Relaxed surfaces of Dy2Mo3O12 (P-421m)

Miller indices refer to the conventional cell with roughly a = 7.3 Å, c = 10.5 Å. A slab's termination, or an adsorbate's site, needn't be the most stable one. Unless it was free, the lattice is the bulk crystal's, which may come from another functional.

A (001) slab with OH added as an adsorbate (4 Dy, 1 H, 6 Mo and 25 O atoms, net moment 1 μB), relaxed in r2SCAN with the first 18 atoms held:
36
Lattice="7.3513 0 0 0 7.3513 0 0 0 26.3489" pbc="T T F"
O 5.892 2.217 6.392
O 1.459 5.135 6.392
Mo 5.846 2.171 8.077
Mo 1.505 5.181 8.077
O 4.588 0.912 8.569
O 2.763 6.439 8.569
O 0.1 1.634 8.658
O 2.041 3.576 8.658
O 5.31 3.775 8.658
O 7.252 5.717 8.658
Dy 2.312 1.364 9.179
Dy 5.039 5.988 9.179
O 1.402 0.32 10.907
O 3.355 2.274 10.907
O 3.996 5.077 10.907
O 5.95 7.031 10.907
Mo 0 0 11.924
Mo 3.676 3.676 11.924
O 7.09 1.423 12.934
O 2.261 3.997 12.92
O 0.338 5.939 12.923
O 5.035 3.354 13.001
O 5.306 7.221 14.318
Dy 1.313 4.986 14.645
Dy 5.938 2.17 14.678
O 0.901 2.745 15.234
O 1.675 7.183 15.196
O 6.398 4.649 15.265
O 3.514 5.108 15.303
O 3.743 1.944 15.352
Mo 5.086 5.91 15.468
Mo 2.093 1.454 15.822
O 6.612 0.991 16.579
O 5.188 6.621 17.056
H 6.644 0.964 17.544
O 2.026 1.421 17.516

A (001) slab with OH added as an adsorbate (4 Dy, 1 H, 6 Mo and 25 O atoms, net moment 1 μB), relaxed in r2SCAN with the first 18 atoms held:
36
Lattice="7.3513 0 0 0 7.3513 0 0 0 26.3489" pbc="T T F"
O 5.892 2.217 6.392
O 1.459 5.135 6.392
Mo 5.846 2.171 8.077
Mo 1.505 5.181 8.077
O 4.588 0.912 8.569
O 2.763 6.439 8.569
O 0.1 1.634 8.658
O 2.041 3.576 8.658
O 5.31 3.775 8.658
O 7.252 5.717 8.658
Dy 2.312 1.364 9.179
Dy 5.039 5.988 9.179
O 1.402 0.32 10.907
O 3.355 2.274 10.907
O 3.996 5.077 10.907
O 5.95 7.031 10.907
Mo 0 0 11.924
Mo 3.676 3.676 11.924
O 6.986 1.442 12.851
O 5.085 3.362 12.929
O 2.276 3.985 12.951
O 0.377 6.061 13.073
Dy 6.043 2.35 14.619
O 3.77 5.631 14.624
Dy 1.521 5.052 14.757
O 0.924 2.659 15.013
O 3.835 2.024 15.214
O 5.942 0.187 15.312
O 6.488 4.608 15.272
O 1.809 0.024 15.634
Mo 5.23 5.921 15.593
Mo 2.218 1.721 15.867
O 2.366 3.994 16.625
O 4.752 5.777 17.218
H 3.056 4.224 17.264
O 2.141 1.99 17.632

A (001) slab with OH added as an adsorbate (4 Dy, 1 H, 6 Mo and 25 O atoms, net moment 1 μB), relaxed in r2SCAN with the first 18 atoms held:
36
Lattice="7.3513 0 0 0 7.3513 0 0 0 26.3489" pbc="T T F"
O 5.892 2.217 6.392
O 1.459 5.135 6.392
Mo 5.846 2.171 8.077
Mo 1.505 5.181 8.077
O 4.588 0.912 8.569
O 2.763 6.439 8.569
O 0.1 1.634 8.658
O 2.041 3.576 8.658
O 5.31 3.775 8.658
O 7.252 5.717 8.658
Dy 2.312 1.364 9.179
Dy 5.039 5.988 9.179
O 1.402 0.32 10.907
O 3.355 2.274 10.907
O 3.996 5.077 10.907
O 5.95 7.031 10.907
Mo 0 0 11.924
Mo 3.676 3.676 11.924
O 5.07 3.358 12.949
O 2.266 3.967 12.944
O 0.349 5.943 12.924
O 7.062 1.389 12.964
Dy 5.945 2.302 14.7
Dy 1.333 5 14.657
O 3.649 1.927 15.012
O 5.629 0.056 15.081
O 6.449 4.613 15.214
O 3.527 5.288 15.218
O 1.491 7.2 15.277
O 0.861 2.723 15.354
Mo 5.16 5.823 15.738
Mo 2.094 1.442 15.773
O 4.95 2.641 16.764
H 4.433 2.098 17.386
O 5.181 5.962 17.422
O 2.348 1.432 17.451

A (001) slab with OH added as an adsorbate (4 Dy, 1 H, 6 Mo and 25 O atoms, net moment 1 μB), relaxed in r2SCAN with the first 18 atoms held:
36
Lattice="7.3513 0 0 0 7.3513 0 0 0 26.3489" pbc="T T F"
O 5.892 2.217 6.392
O 1.459 5.135 6.392
Mo 5.846 2.171 8.077
Mo 1.505 5.181 8.077
O 4.588 0.912 8.569
O 2.763 6.439 8.569
O 0.1 1.634 8.658
O 2.041 3.576 8.658
O 5.31 3.775 8.658
O 7.252 5.717 8.658
Dy 2.312 1.364 9.179
Dy 5.039 5.988 9.179
O 1.402 0.32 10.907
O 3.355 2.274 10.907
O 3.996 5.077 10.907
O 5.95 7.031 10.907
Mo 0 0 11.924
Mo 3.676 3.676 11.924
O 7.034 1.41 12.929
O 5.075 3.338 12.938
O 2.281 4.006 12.949
O 0.343 5.958 12.948
Dy 5.972 2.295 14.665
Dy 1.345 5.022 14.677
O 5.745 0.026 15.058
O 3.767 2.05 15.223
O 6.386 4.604 15.216
O 3.584 5.225 15.249
O 0.918 2.721 15.256
O 1.634 7.219 15.281
Mo 2.176 1.487 15.827
Mo 5.154 5.867 15.795
O 4.099 7.312 17.062
O 2.1 1.572 17.519
O 5.48 5.66 17.519
H 3.622 6.955 17.824

A (001) slab (4 Dy, 6 Mo and 24 O atoms), relaxed in r2SCAN with the first 18 atoms held:
34
Lattice="7.3513 0 0 0 7.3513 0 0 0 26.3489" pbc="T T F"
O 5.892 2.217 6.392
O 1.459 5.135 6.392
Mo 5.846 2.171 8.077
Mo 1.505 5.181 8.077
O 4.588 0.912 8.569
O 2.763 6.439 8.569
O 0.1 1.634 8.658
O 2.041 3.576 8.658
O 5.31 3.775 8.658
O 7.252 5.717 8.658
Dy 2.312 1.364 9.179
Dy 5.039 5.988 9.179
O 1.402 0.32 10.907
O 3.355 2.274 10.907
O 3.996 5.077 10.907
O 5.95 7.031 10.907
Mo 0 0 11.924
Mo 3.676 3.676 11.924
O 7.031 1.402 12.941
O 5.077 3.355 12.942
O 2.274 3.995 12.942
O 0.322 5.95 12.942
Dy 5.987 2.311 14.67
Dy 1.365 5.041 14.67
O 5.72 0.101 15.19
O 3.777 2.043 15.192
O 3.578 5.311 15.182
O 1.636 7.251 15.195
O 0.913 2.763 15.28
O 6.44 4.589 15.281
Mo 2.172 1.506 15.773
Mo 5.181 5.848 15.769
O 2.217 1.463 17.458
O 5.128 5.893 17.454

A (001) slab (4 Dy, 6 Mo and 24 O atoms), relaxed in HSE06+D4 with the first 18 atoms held:
34
Lattice="7.3513 0 0 0 7.3513 0 0 0 26.3489" pbc="T T F"
O 5.892 2.217 6.392
O 1.459 5.135 6.392
Mo 5.846 2.171 8.077
Mo 1.505 5.181 8.077
O 4.588 0.912 8.569
O 2.763 6.439 8.569
O 0.1 1.634 8.658
O 2.041 3.576 8.658
O 5.31 3.775 8.658
O 7.252 5.717 8.658
Dy 2.312 1.364 9.179
Dy 5.039 5.988 9.179
O 1.402 0.32 10.907
O 3.355 2.274 10.907
O 3.996 5.077 10.907
O 5.95 7.031 10.907
Mo 0 0 11.924
Mo 3.676 3.676 11.924
O 7.027 1.392 12.927
O 5.067 3.351 12.927
O 2.284 4 12.927
O 0.325 5.96 12.927
Dy 5.981 2.305 14.644
Dy 1.371 5.046 14.644
O 5.708 0.089 15.155
O 3.765 2.032 15.155
O 3.586 5.319 15.155
O 1.644 7.262 15.155
O 0.918 2.757 15.251
O 6.433 4.594 15.251
Mo 2.171 1.505 15.73
Mo 5.181 5.846 15.73
O 2.219 1.457 17.401
O 5.133 5.894 17.401

A (001) slab with OH added as an adsorbate (4 Dy, 1 H, 6 Mo and 25 O atoms, net moment 1 μB), relaxed in HSE06+D4 with the first 18 atoms held:
36
Lattice="7.3513 0 0 0 7.3513 0 0 0 26.3489" pbc="T T F"
O 5.892 2.217 6.392
O 1.459 5.135 6.392
Mo 5.846 2.171 8.077
Mo 1.505 5.181 8.077
O 4.588 0.912 8.569
O 2.763 6.439 8.569
O 0.1 1.634 8.658
O 2.041 3.576 8.658
O 5.31 3.775 8.658
O 7.252 5.717 8.658
Dy 2.312 1.364 9.179
Dy 5.039 5.988 9.179
O 1.402 0.32 10.907
O 3.355 2.274 10.907
O 3.996 5.077 10.907
O 5.95 7.031 10.907
Mo 0 0 11.924
Mo 3.676 3.676 11.924
O 7.056 1.382 12.945
O 5.061 3.355 12.933
O 2.276 3.975 12.928
O 0.35 5.954 12.911
Dy 1.338 5.008 14.632
Dy 5.941 2.294 14.669
O 5.625 0.048 15.031
O 3.647 1.929 14.983
O 6.444 4.618 15.187
O 3.544 5.291 15.174
O 1.517 7.211 15.234
O 0.869 2.717 15.31
Mo 2.103 1.448 15.722
Mo 5.162 5.828 15.687
O 4.954 2.604 16.771
O 2.357 1.441 17.387
H 4.395 2.066 17.359
O 5.175 5.974 17.356
